Relaxed crystal structures

LiNi3O6 (C2/m), relaxed in r2SCAN+U:
{"group": "C2/m", "cell": {"a": 4.914, "b": 8.284, "c": 5.167, "beta": 108.76}, "sites": [["Li", "2a", 0, 0, 0], ["Ni", "2d", 0, 0.5, 0.5], ["Ni", "4h", 0, 0.1666, 0.5], ["O", "4i", 0.2053, 0, 0.7089], ["O", "8j", 0.2389, 0.3348, 0.6947]]}

Li3NiO4 (P41212), relaxed in r2SCAN+U:
{"group": "P4_12_12", "cell": {"a": 8.012, "c": 8.006}, "sites": [["Li", "8b", 0.1124, 0.1311, 0.2493], ["Li", "8b", 0.1192, 0.8731, 0.5049], ["Li", "8b", 0.1292, 0.6299, 0.2628], ["Ni", "8b", 0.1206, 0.3714, 0.5053], ["O", "4a", 0.1233, 0.1233, 0], ["O", "4a", 0.3825, 0.3825, 0], ["O", "4a", 0.6467, 0.6467, 0], ["O", "4a", 0.8633, 0.8633, 0], ["O", "8b", 0.1038, 0.3773, 0.2728], ["O", "8b", 0.1147, 0.626, 0.9909]]}

Li11Ni5O16 (Cm), relaxed in r2SCAN+U:
{"group": "Cm", "cell": {"a": 9.757, "b": 11.204, "c": 4.953, "beta": 109.37}, "sites": [["Li", "2a", -0.005, 0, 0], ["Li", "4b", 0.2374, 0.1187, -0.0303], ["Ni", "4b", -0.0083, 0.249, -0.0235], ["Ni", "2a", -0.0107, 0.5, -0.0263], ["Ni", "4b", 0.2419, 0.3739, -0.0243], ["Li", "4b", -0.0004, 0.1237, 0.4696], ["Li", "4b", -0.016, 0.3743, 0.4687], ["Li", "2a", 0.2394, 0, 0.4323], ["Li", "2a", 0.2558, 0.5, 0.494], ["Li", "4b", 0.24, 0.2398, 0.4805], ["O", "2a", 0.1108, 0, 0.7056], ["O", "4b", 0.1151, 0.2595, 0.7543], ["O", "2a", 0.1271, 0.5, 0.7601], ["O", "4b", 0.3811, 0.1214, 0.7539], ["O", "4b", 0.3629, 0.3641, 0.7559], ["O", "2a", 0.8471, 0, 0.1961], ["O", "4b", 0.8667, 0.2398, 0.1955], ["O", "2a", 0.8834, 0.5, 0.2118], ["O", "4b", 0.1094, 0.1344, 0.2067], ["O", "4b", 0.1107, 0.3746, 0.1862]]}

Na11Ni5O16 (Cm), relaxed in r2SCAN+U:
{"group": "Cm", "cell": {"a": 10.39, "b": 11.857, "c": 5.559, "beta": 107}, "sites": [["Na", "2a", 0, 0, 0.02], ["Na", "4b", 0.247, 0.1183, 0.0127], ["Ni", "4b", -0.0032, 0.254, 0.0177], ["Ni", "2a", 0.0051, 0.5, 0.0115], ["Ni", "4b", 0.2462, 0.3733, 0.0133], ["Na", "4b", -0.0143, 0.1256, 0.5068], ["Na", "4b", 0.0037, 0.3696, 0.5047], ["Na", "2a", 0.2539, 0, 0.4836], ["Na", "2a", 0.2475, 0.5, 0.5271], ["Na", "4b", 0.2493, 0.2399, 0.5261], ["O", "2a", 0.1188, 0, 0.7315], ["O", "4b", 0.1231, 0.2629, 0.8244], ["O", "2a", 0.1411, 0.5, 0.8278], ["O", "4b", 0.4057, 0.1176, 0.8187], ["O", "4b", 0.3708, 0.3553, 0.8227], ["O", "2a", 0.8368, 0, 0.2035], ["O", "4b", 0.8649, 0.2369, 0.204], ["O", "2a", 0.9058, 0.5, 0.233], ["O", "4b", 0.1014, 0.1488, 0.232], ["O", "4b", 0.1141, 0.3758, 0.1935]]}

Na11Ni5O16 (Cm), relaxed in r2SCAN+U:
{"group": "Cm", "cell": {"a": 10.357, "b": 11.908, "c": 6.27, "beta": 122.75}, "sites": [["Na", "2a", 0.002, 0, 0.005], ["Na", "4b", 0.759, 0.1203, 0.008], ["Ni", "4b", 0.01, 0.2538, 0.0171], ["Ni", "2a", 1.0011, 0.5, 1.0163], ["Ni", "4b", 0.7564, 0.3743, 1.0082], ["Na", "4b", 0.2533, 0.1157, 0.505], ["Na", "4b", 0.2628, 0.3558, 0.5087], ["Na", "2a", -0.0054, 0, 0.4976], ["Na", "2a", 1.0029, 0.5, 0.5125], ["Na", "4b", 0.014, 0.2639, 0.52], ["O", "2a", 0.749, 0, 0.7114], ["O", "4b", 0.7895, 0.2662, 0.8212], ["O", "2a", 0.7717, 0.5, 0.8229], ["O", "4b", 0.5074, 0.1168, 0.8219], ["O", "4b", 0.5392, 0.3537, 0.8178], ["O", "2a", 0.2548, 0, 0.1973], ["O", "4b", 0.233, 0.2337, 0.2033], ["O", "2a", 0.2104, 0.5, 0.2396], ["O", "4b", 0.0081, 0.1483, 0.2339], ["O", "4b", 0.9787, 0.3767, 0.1926]]}

Na13Ni7O20 (P1), relaxed in r2SCAN+U:
{"group": "P1", "cell": {"a": 7.955, "b": 10.272, "c": 6.901, "alpha": 52.58, "beta": 89.27, "gamma": 69.76}, "sites": [["Na", "1a", 0.005, 0.001, 0], ["Na", "1a", 0.394, 0.9061, 0.0077], ["Na", "1a", 0.198, 0.2013, 0.0068], ["Ni", "1a", 0.802, 0.8036, -0.0052], ["Ni", "1a", 0.198, 0.6973, -0.0027], ["Ni", "1a", 0.3961, 0.4078, -0.0022], ["Ni", "1a", 0.7881, 0.3087, 0.0032], ["Ni", "1a", 0.6041, 0.1032, 0.0077], ["Ni", "1a", 0.5935, 0.6065, -0.0046], ["Ni", "1a", -0.0064, 0.5075, -0.0033], ["Na", "1a", 0.2871, 0.8148, 0.4705], ["Na", "1a", 0.6879, 0.7053, 0.4982], ["Na", "1a", 0.0921, 0.5922, 0.5119], ["Na", "1a", 0.5054, 0.5074, 0.4916], ["Na", "1a", 0.89, 0.4095, 0.4953], ["Na", "1a", 0.3095, 0.3162, 0.5044], ["Na", "1a", 0.7183, 0.196, 0.5125], ["Na", "1a", 0.0975, 0.1026, 0.4963], ["Na", "1a", 0.4934, 0.0084, 0.5163], ["Na", "1a", 0.89, 0.8989, 0.4882], ["O", "1a", 0.1459, 0.1689, 0.7267], ["O", "1a", 0.5896, 0.0346, 0.8079], ["O", "1a", 0.9647, 0.9023, 0.803], ["O", "1a", 0.3496, 0.8098, 0.8029], ["O", "1a", 0.7686, 0.7314, 0.8032], ["O", "1a", 0.1753, 0.6239, 0.7991], ["O", "1a", 0.553, 0.5252, 0.8154], ["O", "1a", 0.9243, 0.4412, 0.8083], ["O", "1a", 0.3865, 0.332, 0.8105], ["O", "1a", 0.7425, 0.2468, 0.8073], ["O", "1a", 0.8186, 0.8707, 0.1941], ["O", "1a", 0.2391, 0.7304, 0.2235], ["O", "1a", 0.662, 0.6704, 0.1839], ["O", "1a", 0.0319, 0.5886, 0.1737], ["O", "1a", 0.4224, 0.4803, 0.1857], ["O", "1a", 0.8159, 0.3853, 0.1892], ["O", "1a", 0.2376, 0.3069, 0.1905], ["O", "1a", 0.6294, 0.1913, 0.1856], ["O", "1a", -0.0025, 0.096, 0.2163], ["O", "1a", 0.4754, 0.9799, 0.2256]]}

Ba3NiO5 (I4/mcm), relaxed in r2SCAN+U:
{"group": "I4/mcm", "cell": {"a": 7.257, "c": 11.617}, "sites": [["Ba", "4a", 0, 0, 0.25], ["Ba", "8h", 0.1741, 0.6741, 0], ["Ni", "4b", 0, 0.5, 0.25], ["O", "4c", 0, 0, 0], ["O", "16l", 0.1395, 0.6395, 0.6537]]}

Na3Ni2O5 (P21/m), relaxed in r2SCAN+U:
{"group": "P2_1/m", "cell": {"a": 27.133, "b": 2.843, "c": 9.037, "beta": 143.84}, "sites": [["Na", "2e", 0.0515, 0.25, 0.0032], ["Ni", "2e", 0.162, 0.75, 0.0182], ["Ni", "2e", 0.2575, 0.25, 0.0181], ["Ni", "2e", 0.356, 0.75, 0.0145], ["Ni", "2e", 0.4529, 0.25, 0.0077], ["Na", "2e", 0.0493, 0.25, 0.4917], ["Na", "2e", 0.1643, 0.75, 0.5331], ["Na", "2e", 0.2617, 0.25, 0.5245], ["Na", "2e", 0.3549, 0.75, 0.5119], ["Na", "2e", 0.4511, 0.25, 0.5021], ["O", "2e", 0.0598, 0.25, 0.2767], ["O", "2e", 0.0843, 0.25, 0.8192], ["O", "2e", 0.1595, 0.75, 0.2133], ["O", "2e", 0.1774, 0.75, 0.8375], ["O", "2e", 0.2408, 0.25, 0.2084], ["O", "2e", 0.2769, 0.25, 0.8243], ["O", "2e", 0.3368, 0.75, 0.2068], ["O", "2e", 0.3741, 0.75, 0.8183], ["O", "2e", 0.4354, 0.25, 0.2053], ["O", "2e", 0.4679, 0.25, 0.8028]]}

Na13Ni7O20 (P2/m), relaxed in r2SCAN+U:
{"group": "P2/m", "cell": {"a": 5.16, "b": 14.736, "c": 5.535, "beta": 108.88}, "sites": [["Na", "1a", 0, 0, 0], ["Na", "2j", 0.5, 0.2986, 0], ["Ni", "2j", 0.5, 0.1005, 0], ["Ni", "2i", 0, 0.2008, 0], ["Ni", "2i", 0, 0.4021, 0], ["Ni", "1e", 0.5, 0.5, 0], ["Na", "1g", 0.5, 0, 0.5], ["Na", "2k", 0, 0.0941, 0.5], ["Na", "2l", 0.5, 0.2086, 0.5], ["Na", "2k", 0, 0.3013, 0.5], ["Na", "2l", 0.5, 0.402, 0.5], ["Na", "1f", 0, 0.5, 0.5], ["O", "2m", 0.3066, 0, 0.8017], ["O", "4o", 0.7435, 0.1138, 0.8023], ["O", "4o", 0.2426, 0.1871, 0.8019], ["O", "4o", 0.8076, 0.3025, 0.8009], ["O", "4o", 0.2468, 0.4095, 0.8077], ["O", "2n", 0.7872, 0.5, 0.8041]]}

Na13Ni7O20 (P-1), relaxed in r2SCAN+U:
{"group": "P-1", "cell": {"a": 7.811, "b": 10.341, "c": 6.941, "alpha": 51.62, "beta": 90.23, "gamma": 71.23}, "sites": [["Na", "1a", 0, 0, 0], ["Na", "2i", 0.5937, 0.5962, 0.0022], ["Ni", "2i", 0.4005, 0.8999, 0.0033], ["Ni", "2i", 0.7977, 0.8043, -0.0015], ["Ni", "2i", 0.1918, 0.705, 0.0068], ["Ni", "1c", 0, 0.5, 0], ["Na", "1h", 0.5, 0.5, 0.5], ["Na", "1f", 0.5, 0, 0.5], ["Na", "2i", 0.3112, 0.7902, 0.5175], ["Na", "2i", 0.7127, 0.698, 0.5122], ["Na", "2i", 0.1128, 0.5941, 0.5155], ["Na", "2i", 0.0908, 0.0987, 0.5089], ["O", "2i", 0.1856, 0.1237, 0.8079], ["O", "2i", 0.5614, 0.0201, 0.8115], ["O", "2i", 0.9497, 0.9158, 0.7991], ["O", "2i", 0.3328, 0.8427, 0.8111], ["O", "2i", 0.7782, 0.7317, 0.8093], ["O", "2i", 0.1418, 0.6422, 0.8115], ["O", "2i", 0.5982, 0.5127, 0.7773], ["O", "2i", 0.9709, 0.403, 0.8031], ["O", "2i", 0.362, 0.3025, 0.8065], ["O", "2i", 0.7353, 0.2337, 0.7995]]}
